Relaxed structures: P63/mmc LaSeF(0001) on R3m Sb2TeSe2(0001)

2 cells of LaSeF(0001) on 2 of Sb2TeSe2(0001), with [2-1-10] along [1-210]; the film is strained by −2.2% and −2.2% in the plane and +1.6% along its normal. The learned potential PET-MAD placed the film on the substrate, for up to three pairs of terminations. DFT then relaxed up to 6 Å on each side of the interface, with the rest of the substrate held and the rest of the film rigid, and the same atoms of each slab alone.

The interface (10 F, 10 La, 12 Sb, 22 Se and 6 Te atoms), relaxed in r2SCAN+rVV10:
60
Lattice="4.1135 0 0 0 7.1247 0 0 0 64.8" pbc="T T F"
Se 0.005 2.375 6.818
Se 2.062 5.937 6.818
Sb 0.002 -0.001 8.314
Sb 2.059 3.562 8.314
Se 2.062 1.19 10.145
Se 0.006 4.752 10.145
Sb 0 2.375 11.993
Sb 2.057 5.937 11.993
Te 0 0 13.763
Te 2.057 3.562 13.763
Se 2.057 1.188 16.751
Se 0 4.75 16.751
Sb 0 2.375 18.258
Sb 2.057 5.937 18.258
Se 0 0 20.064
Se 2.057 3.562 20.064
Sb 2.057 1.188 21.912
Sb 0 4.75 21.912
Te 0 2.375 23.681
Te 2.057 5.937 23.681
Se 0 0 26.67
Se 2.057 3.562 26.67
Sb 2.057 1.188 28.177
Sb 0 4.75 28.177
Se 4.112 2.36 30.007
Se 2.057 5.935 30.009
Sb 4.11 0.005 31.782
Sb 2.055 3.553 31.898
Te 2.057 1.146 33.604
Te 4.11 4.776 33.604
F 2.033 3.454 35.86
La 4.089 3.037 36.962
Se 2.031 1.609 38.552
Se 4.087 5.237 38.619
La 4.087 0.436 40.699
F 4.087 2.801 40.658
La 2.031 4.025 40.684
F 2.031 6.401 40.683
Se 2.03 1.635 42.768
Se 4.087 5.197 42.768
F 4.087 0.447 44.848
La 4.087 2.822 44.848
F 2.03 4.009 44.848
La 2.03 6.384 44.848
Se 2.03 1.635 46.929
Se 4.087 5.197 46.929
La 4.087 0.447 49.009
F 4.087 2.822 49.009
La 2.03 4.009 49.009
F 2.03 6.384 49.009
Se 2.03 1.635 51.09
Se 4.087 5.197 51.09
F 4.09 0.427 53.179
La 4.09 2.812 53.176
F 2.034 4.03 53.158
La 2.034 6.394 53.178
Se 2.026 1.611 55.226
Se 4.088 5.19 55.287
La 2.033 3.778 56.908
F 4.093 3.477 58.07

The strained slab of P63/mmc LaSeF(0001) alone (10 F, 10 La and 10 Se atoms), relaxed in r2SCAN+rVV10:
30
Lattice="4.1135 0 0 0 7.1247 0 0 0 35.84" pbc="T T F"
F 2.027 3.259 6.748
La 4.083 2.998 7.928
Se 2.027 1.6 9.552
Se 4.083 5.188 9.607
La 4.082 0.402 11.69
F 4.082 2.765 11.669
La 2.026 3.987 11.679
F 2.026 6.368 11.67
Se 2.025 1.597 13.761
Se 4.082 5.159 13.761
F 4.082 0.409 15.841
La 4.082 2.784 15.841
F 2.025 3.971 15.841
La 2.025 6.346 15.841
Se 2.025 1.597 17.921
Se 4.082 5.159 17.921
La 4.082 0.409 20.002
F 4.082 2.784 20.002
La 2.025 3.971 20.002
F 2.025 6.346 20.002
Se 2.025 1.597 22.082
Se 4.082 5.159 22.082
F 4.085 0.389 24.172
La 4.084 2.775 24.169
F 2.028 3.992 24.15
La 2.028 6.356 24.171
Se 2.021 1.573 26.218
Se 4.082 5.152 26.28
La 2.027 3.74 27.901
F 4.087 3.439 29.062

The interface (10 F, 10 La, 12 Sb, 22 Se and 6 Te atoms), relaxed in r2SCAN+rVV10:
60
Lattice="4.1135 0 0 0 7.1247 0 0 0 64" pbc="T T F"
Se 0.005 2.375 7.008
Se 2.062 5.937 7.008
Sb 0.002 -0.001 8.503
Sb 2.059 3.562 8.503
Se 2.062 1.19 10.334
Se 0.006 4.752 10.334
Sb 0 2.375 12.182
Sb 2.057 5.937 12.182
Te 0 0 13.952
Te 2.057 3.562 13.952
Se 2.057 1.188 16.94
Se 0 4.75 16.94
Sb 0 2.375 18.447
Sb 2.057 5.937 18.447
Se 0 0 20.254
Se 2.057 3.562 20.254
Sb 2.057 1.188 22.101
Sb 0 4.75 22.101
Te 0 2.375 23.871
Te 2.057 5.937 23.871
Se 0 0 26.859
Se 2.057 3.562 26.859
Sb 2.057 1.188 28.366
Sb 0 4.75 28.366
Se 0.001 2.348 30.171
Se 2.057 5.965 30.222
Sb 0.001 0.001 32.044
Sb 2.057 3.553 32.034
Te 2.057 1.222 33.834
Te 0.002 4.717 33.789
Se 2.074 5.855 36.629
F 2.075 1.555 37.926
La 0.017 0.018 38.27
F 0.018 4.76 38.59
La 2.075 3.755 38.697
Se 0.018 2.392 40.547
Se 2.075 6.136 40.575
F 0.018 0.115 42.658
La 2.075 1.303 42.658
F 2.075 3.678 42.658
La 0.018 4.865 42.658
Se 0.018 2.49 44.738
Se 2.075 6.053 44.738
La 0.018 0.115 46.818
F 2.075 1.303 46.818
La 2.075 3.678 46.818
F 0.018 4.865 46.818
Se 0.018 2.49 48.899
Se 2.075 6.053 48.899
F 0.018 0.115 50.979
La 2.075 1.303 50.979
F 2.075 3.678 50.979
La 0.018 4.865 50.979
Se 0.015 2.578 53.045
Se 2.073 5.955 53.074
La 0.018 0.202 54.91
F 2.075 1.209 54.995
La 2.075 3.575 55.411
F 0.023 5.143 55.745
Se 0.017 2.274 57.012

The strained slab of P63/mmc LaSeF(0001) alone (10 F, 10 La and 10 Se atoms), relaxed in r2SCAN+rVV10:
30
Lattice="4.1135 0 0 0 7.1247 0 0 0 33.6" pbc="T T F"
Se 2.082 5.873 6.595
F 2.082 1.588 7.892
La 0.025 0.027 8.238
F 0.025 4.782 8.591
La 2.082 3.78 8.68
Se 0.025 2.406 10.531
Se 2.082 6.156 10.562
F 0.025 0.134 12.641
La 2.082 1.321 12.641
F 2.082 3.696 12.641
La 0.025 4.884 12.641
Se 0.025 2.509 14.721
Se 2.082 6.071 14.721
La 0.025 0.134 16.802
F 2.082 1.321 16.802
La 2.082 3.696 16.802
F 0.025 4.884 16.802
Se 0.025 2.509 18.882
Se 2.082 6.071 18.882
F 0.025 0.134 20.962
La 2.082 1.321 20.962
F 2.082 3.696 20.962
La 0.025 4.884 20.962
Se 0.022 2.597 23.028
Se 2.08 5.974 23.058
La 0.025 0.221 24.894
F 2.082 1.228 24.979
La 2.082 3.593 25.395
F 0.03 5.162 25.728
Se 0.024 2.293 26.996
